Relaxed structures: KNb0.5Sb0.5O3/AgNbO3 on Y0.5Bi0.5ScO3(001)

Each layer is strained to the substrate's lattice, and an alloy is one ordered cell. In a superlattice, the layers' middles were held while the interfaces relaxed.

Bulk KNb0.5Sb0.5O3, strained in its (001) plane, started from a⁻a⁻c⁻ tilts (KNb0.5Sb0.5O3), relaxed in r2SCAN:
{"group": "I4/mmm", "cell": {"a": 5.636, "c": 7.95}, "sites": [["K", "4d", 0, 0.5, 0.25], ["Nb", "2a", 0, 0, 0], ["O", "4e", 0, 0, 0.25], ["O", "8h", 0.25, 0.25, 0], ["Sb", "2b", 0, 0, 0.5]]}

A superlattice of the two layers (11 Ag, 13 K, 17 Nb, 72 O and 7 Sb atoms), relaxed in r2SCAN:
120
Lattice="5.636 0 0 0 5.636 0 -0.0002 0 47.2254" pbc="T T T"
Nb 0.052 0 0.006
Sb 2.808 2.818 0.005
O 4.206 1.407 0.141
O 4.206 4.229 0.141
Ag 2.893 0 1.937
Ag 0.021 2.818 1.915
O 2.465 2.818 1.943
O 0.291 0 1.96
O 4.233 1.403 3.638
O 4.233 4.233 3.638
Nb 0.196 0 3.933
Nb 3.023 2.818 3.858
O 1.415 1.416 4.157
O 1.416 4.221 4.157
O 5.243 0 5.839
Ag 0.058 2.818 5.842
O 3.206 2.818 5.835
Ag 2.847 0 5.869
O 1.409 1.409 7.509
O 1.409 4.227 7.509
Nb 0 0 7.779
Nb 2.818 2.818 7.779
O 4.227 1.409 8.049
O 4.227 4.227 8.049
O 0.392 0 9.724
Ag 2.838 0 9.724
O 2.426 2.818 9.724
Ag 5.616 2.818 9.724
O 4.227 1.409 11.398
O 4.227 4.227 11.398
Nb 0 0 11.669
Nb 2.818 2.818 11.669
O 1.409 1.409 11.939
O 1.409 4.227 11.939
Ag 2.798 0 13.613
O 5.244 0 13.613
Ag 0.02 2.818 13.613
O 3.21 2.818 13.613
O 1.402 1.422 15.282
O 1.402 4.215 15.282
Nb 0.184 0 15.517
Nb 3.008 2.818 15.592
O 4.221 1.397 15.833
O 4.222 4.238 15.833
O 0.357 0 17.494
Ag 2.824 0 17.484
O 2.454 2.818 17.494
Ag 5.618 2.818 17.538
O 4.2 1.398 19.258
O 4.2 4.237 19.258
Nb 5.474 0 19.413
Nb 2.614 2.818 19.466
O 1.378 1.418 19.63
O 1.379 4.219 19.63
K 2.771 0 21.427
O 5.492 0 21.404
O 3.043 2.818 21.419
Ag 5.573 2.818 21.447
O 1.394 1.419 23.31
O 1.394 4.217 23.31
Nb 5.6 0 23.378
Sb 2.809 2.818 23.382
O 4.214 1.401 23.451
O 4.214 4.235 23.451
O 0.04 0 25.374
K 2.804 0 25.377
O 2.771 2.818 25.365
K 5.632 2.818 25.366
O 4.223 1.41 27.343
O 4.223 4.226 27.343
Sb 5.633 0 27.355
O 1.407 1.41 27.371
Nb 2.809 2.818 27.358
O 1.407 4.226 27.371
K 2.817 0 29.342
O 5.627 0 29.342
O 2.823 2.818 29.342
K 5.632 2.818 29.342
Nb 0 0 31.328
O 1.409 1.409 31.328
O 4.227 1.409 31.328
Sb 2.818 2.818 31.328
O 1.409 4.227 31.328
O 4.227 4.227 31.328
O 0 0 33.315
K 2.818 0 33.315
K 0 2.818 33.315
O 2.817 2.818 33.315
Sb 0 0 35.302
O 1.409 1.409 35.303
O 4.227 1.409 35.302
Nb 2.818 2.818 35.302
O 1.409 4.227 35.303
O 4.227 4.227 35.302
O -0.001 0 37.29
K 2.818 0 37.29
K 0 2.818 37.29
O 2.818 2.818 37.29
Nb 0.001 0 39.278
O 1.407 1.409 39.273
O 4.225 1.409 39.283
Sb 2.816 2.818 39.277
O 1.407 4.227 39.273
O 4.225 4.227 39.283
O 0.013 0 41.266
K 2.815 0 41.265
K 0 2.818 41.265
O 2.799 2.818 41.265
O 4.221 1.41 43.225
O 4.221 4.226 43.225
Sb 5.631 0 43.254
O 1.405 1.41 43.279
Nb 2.823 2.818 43.251
O 1.405 4.226 43.279
K 2.83 0 45.237
O 5.549 0 45.236
O 2.891 2.818 45.247
K 5.623 2.818 45.232
O 1.391 1.411 47.092
O 1.392 4.225 47.092
